Relaxed crystal structures

YSi2N3 (Cmcm), relaxed in r2SCAN:
{"group": "Cmcm", "cell": {"a": 2.967, "b": 13.068, "c": 7.707}, "sites": [["Y", "4c", 0, 0.2406, 0.25], ["Si", "8f", 0, 0.0879, 0.5356], ["N", "4c", 0, 0.8783, 0.25], ["N", "8f", 0, 0.352, 0.5491]]}

YSi2N3 (P6322), relaxed in r2SCAN:
{"group": "P6_322", "cell": {"a": 5.107, "c": 6.743}, "sites": [["Y", "2b", 0, 0, 0.25], ["Si", "4f", "1/3", "2/3", 0.0699], ["N", "6g", 0.3446, 0, 0]]}

YSi2N3 (Pnna), relaxed in r2SCAN:
{"group": "Pnna", "cell": {"a": 5.133, "b": 6.775, "c": 8.836}, "sites": [["Y", "4c", 0.25, 0, 0.2895], ["Si", "8e", 0.2565, 0.1745, 0.9149], ["N", "4d", 0.9119, 0.25, 0.25], ["N", "8e", 0.434, 0.2516, 0.0729]]}

YSi2N3 (Ima2), relaxed in r2SCAN:
{"group": "Ima2", "cell": {"a": 6.83, "b": 8.79, "c": 5.09}, "sites": [["Y", "4b", 0.25, 0.0236, 0.23], ["Si", "8c", 0.0732, 0.6656, 0.235], ["N", "4a", 0, 0, 0.8905], ["N", "8c", 0.0007, 0.827, 0.4079]]}

YSi2N3 (Pba2), relaxed in r2SCAN:
{"group": "Pba2", "cell": {"a": 9.806, "b": 9.875, "c": 9.536}, "sites": [["Y", "2a", 0, 0, 0.04], ["Y", "2a", 0, 0, 0.5571], ["Y", "4c", 0.6792, 0.1805, 0.0449], ["Y", "4c", 0.6804, 0.1808, 0.5597], ["Si", "4c", 0.2063, 0.0801, 0.3223], ["Si", "4c", 0.9202, 0.2056, 0.3221], ["Si", "4c", 0.2269, 0.0396, 0.8281], ["Si", "4c", 0.9804, 0.2484, 0.8232], ["Si", "4c", 0.1208, 0.621, 0.0746], ["Si", "4c", 0.1179, 0.6182, 0.5752], ["N", "4c", 0.2204, 0.0799, 0.1405], ["N", "4c", 0.9244, 0.2209, 0.1394], ["N", "4c", 0.228, 0.0669, 0.6481], ["N", "4c", 0.9367, 0.2297, 0.6467], ["N", "4c", 0.0791, 0.1812, 0.3852], ["N", "4c", 0.8162, 0.0794, 0.3829], ["N", "4c", 0.1524, 0.6533, 0.4009], ["N", "4c", 0.1651, 0.6676, 0.9026], ["N", "2b", 0.5, 0, 0.0853], ["N", "2b", 0.5, 0, 0.5875]]}

YSi2N3 (Pnma), relaxed in r2SCAN:
{"group": "Pnma", "cell": {"a": 10.047, "b": 8.917, "c": 6.811}, "sites": [["Y", "4c", 0.8346, 0.75, -0.0205], ["Y", "4c", 0.4348, 0.75, 0.0057], ["Si", "8d", 0.8876, 0.0838, 0.8044], ["Si", "8d", 0.1454, 0.9143, 0.8526], ["N", "4c", 0.0739, 0.75, 0.765], ["N", "4c", 0.846, 0.25, 0.6817], ["N", "8d", 0.8127, 0.9233, 0.7111], ["N", "8d", 0.0611, 0.0748, 0.7773]]}

YSi2N3 (Amm2), relaxed in r2SCAN:
{"group": "Amm2", "cell": {"a": 8.813, "b": 6.82, "c": 10.158}, "sites": [["Y", "2a", 0, 0, 0], ["Y", "2a", 0, 0, 0.4608], ["Y", "2b", 0.5, 0, 0.2153], ["Y", "2b", 0.5, 0, 0.7478], ["Si", "8f", 0.1675, 0.1776, 0.7325], ["Si", "8f", 0.332, 0.1791, 0.4824], ["N", "4d", 0, 0.2488, 0.6561], ["N", "4e", 0.5, 0.2482, 0.4052], ["N", "8f", 0.1724, 0.2456, 0.8966], ["N", "8f", 0.3279, 0.2477, 0.1464]]}

YSi2N3 (Pnma), relaxed in r2SCAN:
{"group": "Pnma", "cell": {"a": 10.418, "b": 6.87, "c": 9.003}, "sites": [["Y", "4c", 0.3125, 0.25, 0.0828], ["Y", "4c", 0.6611, 0.25, 0.8968], ["Si", "8d", 0.3198, 0.0702, 0.4019], ["Si", "8d", 0.0716, 0.9299, 0.2381], ["N", "8d", 0.1555, -0.0011, 0.0833], ["N", "8d", 0.157, -0.0039, 0.3955], ["N", "8d", 0.4122, 0.0056, 0.2526]]}

YSi2N3 (P-31m), relaxed in r2SCAN:
{"group": "P-31m", "cell": {"a": 5.112, "c": 6.755}, "sites": [["Y", "1a", 0, 0, 0], ["Y", "1b", 0, 0, 0.5], ["Si", "4h", "1/3", "2/3", 0.184], ["N", "6k", 0.3465, 0, 0.256]]}

YSi2N3 (P21/c), relaxed in r2SCAN:
{"group": "P2_1/n", "cell": {"a": 5.096, "b": 6.829, "c": 8.808, "beta": 91.73}, "sites": [["Y", "4e", 0.2961, 0.9879, 0.3135], ["Si", "4e", 0.2558, 0.178, 0.937], ["Si", "4e", 0.2257, 0.8392, 0.8887], ["N", "4e", 0.9198, 0.2165, 0.2875], ["N", "4e", 0.4411, 0.2121, 0.1064], ["N", "4e", 0.0433, 0.7138, 0.0212]]}

LaSi2N3 (P21/c), no spin, relaxed in r2SCAN:
{"group": "P2_1/n", "cell": {"a": 5.172, "b": 7.167, "c": 9.008, "beta": 91.4}, "sites": [["La", "4e", 0.288, 0.9855, 0.3115], ["Si", "4e", 0.2495, 0.1738, 0.9299], ["Si", "4e", 0.2331, 0.8414, 0.894], ["N", "4e", 0.8926, 0.2196, 0.2799], ["N", "4e", 0.441, 0.2108, 0.0899], ["N", "4e", 0.0491, 0.7286, 0.027]]}

LaSi2N3 (Pnma), no spin, relaxed in r2SCAN:
{"group": "Pnma", "cell": {"a": 10.306, "b": 9.061, "c": 7.151}, "sites": [["La", "4c", 0.8195, 0.75, -0.0214], ["La", "4c", 0.4318, 0.75, 0.0105], ["Si", "8d", 0.8868, 0.083, 0.8144], ["Si", "8d", 0.1435, 0.9162, 0.8499], ["N", "4c", 0.0875, 0.75, 0.7554], ["N", "4c", 0.8445, 0.25, 0.7108], ["N", "8d", 0.806, 0.936, 0.7109], ["N", "8d", 0.0536, 0.0672, 0.778]]}

YSi2N3 (C2/m), relaxed in r2SCAN:
{"group": "C2/m", "cell": {"a": 10.341, "b": 6.838, "c": 10.207, "beta": 120.21}, "sites": [["Y", "4i", 0.166, 0, 0.4759], ["Y", "4i", 0.1827, 0, -0.0005], ["Si", "8j", 0.0341, 0.3279, 0.1665], ["Si", "8j", 0.1368, 0.3226, 0.6652], ["N", "4g", 0, 0.2137, 0], ["N", "4h", 0, 0.217, 0.5], ["N", "8j", 0.1237, 0.2556, 0.822], ["N", "8j", 0.198, 0.2541, 0.3252]]}
